Relaxed structures: F-43m ZnS(110) on I4/mmm Tb2O2Te(101)

5 cells of ZnS(110) on 4 of Tb2O2Te(101), with [1-12] along [1-1-1]; the film is strained by +3.5% and −3.2% in the plane and −0.2% along its normal. The learned potential PET-MAD placed the film on the substrate, for up to three pairs of terminations. DFT then relaxed up to 6 Å on each side of the interface, with the rest of the substrate held and the rest of the film rigid, and the same atoms of each slab alone.

The strained slab of F-43m ZnS(110) alone (50 S and 50 Zn atoms), relaxed in r2SCAN+rVV10:
100
Lattice="1.9586 6.5192 0 -13.7098 6.5192 0 0 0 30.72" pbc="T T F"
S -3.448 2.688 6.715
S 0.077 3.992 6.717
S -8.541 6.6 6.715
S -5.014 7.904 6.717
S -10.107 11.814 6.715
Zn -5.583 3.045 7.288
Zn -2.058 4.349 7.288
Zn 1.468 5.652 7.288
Zn -10.676 6.956 7.288
Zn -7.149 8.261 7.288
Zn 0.409 2.776 8.649
Zn -8.209 5.384 8.648
Zn -4.684 6.688 8.649
Zn -1.158 7.992 8.648
Zn -9.776 10.599 8.648
S -0.907 0.82 8.753
S -6 4.732 8.753
S -2.475 6.036 8.753
S -11.092 8.643 8.753
S -7.567 9.948 8.753
S -3.452 2.759 10.608
S 0.073 4.064 10.608
S -8.544 6.671 10.608
S -5.019 7.975 10.608
S -10.111 11.885 10.608
Zn -5.669 3.406 10.652
Zn -2.144 4.711 10.652
Zn 1.381 6.014 10.652
Zn -10.762 7.318 10.652
Zn -7.237 8.622 10.652
S -0.908 0.822 12.519
Zn 0.403 2.77 12.519
S -6 4.733 12.519
Zn -8.214 5.378 12.519
S -2.475 6.037 12.519
Zn -4.689 6.682 12.519
Zn -1.164 7.986 12.519
S -11.092 8.645 12.519
S -7.567 9.948 12.519
Zn -9.781 10.593 12.519
S -3.454 2.777 14.415
Zn -5.668 3.422 14.415
S 0.072 4.081 14.415
Zn -2.143 4.726 14.415
Zn 1.382 6.03 14.415
S -8.546 6.689 14.415
Zn -10.761 7.334 14.415
S -5.021 7.993 14.415
Zn -7.235 8.638 14.415
S -10.113 11.904 14.415
S -0.908 0.822 16.31
Zn 0.403 2.77 16.31
S -6 4.733 16.31
Zn -8.214 5.378 16.31
S -2.475 6.037 16.31
Zn -4.689 6.682 16.31
Zn -1.164 7.986 16.31
S -11.092 8.645 16.31
S -7.567 9.948 16.31
Zn -9.781 10.593 16.31
S -3.454 2.777 18.205
Zn -5.668 3.422 18.205
S 0.072 4.081 18.205
Zn -2.143 4.726 18.205
Zn 1.382 6.03 18.205
S -8.546 6.689 18.205
Zn -10.761 7.334 18.205
S -5.021 7.993 18.205
Zn -7.235 8.638 18.205
S -10.113 11.904 18.205
S -0.904 0.806 20.118
Zn 0.402 2.758 20.07
S -5.997 4.717 20.118
Zn -8.216 5.366 20.07
S -2.471 6.021 20.118
Zn -4.69 6.67 20.07
Zn -1.165 7.974 20.07
S -11.089 8.629 20.118
S -7.563 9.933 20.118
Zn -9.782 10.581 20.07
S -3.45 2.779 21.971
S 0.075 4.083 21.971
S -8.543 6.691 21.971
S -5.017 7.995 21.971
S -10.11 11.906 21.971
Zn -5.662 3.429 22.074
Zn -2.136 4.733 22.074
Zn 1.389 6.037 22.074
Zn -10.754 7.341 22.074
Zn -7.229 8.645 22.074
Zn 0.497 2.397 23.431
Zn -8.121 5.005 23.431
Zn -4.595 6.308 23.431
Zn -1.07 7.612 23.431
Zn -9.688 10.22 23.431
S -0.894 0.737 24.005
S -5.986 4.648 24.005
S -2.461 5.952 24.005
S -11.079 8.56 24.005
S -7.553 9.863 24.005
